Relaxed surfaces of GeCa3Cl3 (Pm-3m)

Miller indices refer to the conventional cell with roughly a = 5.7 Å. A slab's termination, or an adsorbate's site, needn't be the most stable one. Unless it was free, the lattice is the bulk crystal's, which may come from another functional.

A (100) slab (9 Ca, 9 Cl and 3 Ge atoms), relaxed in PBEsol with the first 7 atoms held:
21
Lattice="5.7147 0 0 0 5.7147 0 0 0 29.3068" pbc="T T F"
Ca 0 0 13.225
Cl 2.857 0 13.225
Cl 0 2.857 13.225
Ge 0 0 16.082
Ca 2.857 0 16.082
Ca 0 2.857 16.082
Cl 2.857 2.857 16.082
Ca 0 0 7.539
Cl 2.857 0 7.523
Cl 0 2.857 7.523
Ca 2.857 0 10.328
Ca 0 2.857 10.328
Ge 0 0 10.373
Cl 2.857 2.857 10.379
Cl 2.857 0 18.944
Cl 0 2.857 18.944
Ca 0 0 18.955
Ca 2.857 0 21.703
Ca 0 2.857 21.703
Ge 0 0 21.894
Cl 2.857 2.857 21.991

A (310) slab (18 Ca, 18 Cl and 6 Ge atoms), relaxed in PBEsol with the first 17 atoms held:
42
Lattice="5.7147 0 0 0 18.0716 0 0 0 27.6701" pbc="T T F"
Ge 0 1.807 12.028
Ca 2.857 1.807 12.028
Cl 0 10.843 12.028
Ca 0 8.132 12.931
Cl 2.857 8.132 12.931
Ca 0 17.168 12.931
Cl 2.857 17.168 12.931
Cl 0 5.421 13.835
Ge 0 14.457 13.835
Ca 2.857 14.457 13.835
Ca 0 2.711 14.739
Cl 2.857 2.711 14.739
Ca 0 11.747 14.739
Cl 2.857 11.747 14.739
Cl 0 0 15.642
Ge 0 9.036 15.642
Ca 2.857 9.036 15.642
Cl 2.857 15.318 7.385
Ca 0 15.338 7.815
Ge 0 12.587 8.314
Ca 2.857 12.692 8.491
Cl 2.857 9.854 9.126
Ca 0 9.957 9.416
Ge 0 7.179 10.134
Ca 2.857 7.261 10.315
Cl 0 16.193 10.265
Cl 2.857 4.43 10.881
Ca 0 13.524 11.122
Cl 2.857 13.519 11.121
Ca 0 4.549 11.229
Ca 0 6.37 16.532
Cl 2.857 6.366 16.546
Ca 0 15.427 16.483
Cl 2.857 15.374 16.491
Ca 2.857 3.755 17.422
Cl 0 12.718 17.401
Ge 0 3.637 17.479
Cl 2.857 10.009 18.299
Ca 0 10.103 18.25
Cl 0 7.457 19.219
Ca 0 4.939 19.952
Cl 2.857 4.557 20.199
